Relaxed crystal structures

Ag2WO4 (Fd-3m), relaxed in HSE06:
{"group": "Fd-3m", "origin": 2, "cell": {"a": 9.436}, "sites": [["W", "8a", 0.125, 0.125, 0.125], ["Ag", "16d", 0.5, 0.5, 0.5], ["O", "32e", 0.2337, 0.2337, 0.2337]]}

Sn5W8O22 (P63/m), relaxed in HSE06:
{"group": "P6_3/m", "cell": {"a": 7.755, "c": 18.661}, "sites": [["Sn", "4f", "1/3", "2/3", 0.0668], ["Sn", "6h", 0.1124, 0.3094, 0.25], ["W", "4f", "1/3", "2/3", 0.6702], ["W", "12i", 0.0567, 0.2213, 0.5596], ["O", "2a", 0, 0, 0.25], ["O", "6h", 0.4685, 0.1657, 0.25], ["O", "12i", 0.0571, 0.2321, 0.1216], ["O", "12i", 0.1266, 0.4635, 0.6248], ["O", "12i", 0.1323, 0.7215, 0.003]]}

Ag2WO4 (Fd-3m), relaxed in r2SCAN:
{"group": "Fd-3m", "origin": 2, "cell": {"a": 9.345}, "sites": [["W", "8a", 0.125, 0.125, 0.125], ["Ag", "16d", 0.5, 0.5, 0.5], ["O", "32e", 0.2354, 0.2354, 0.2354]]}
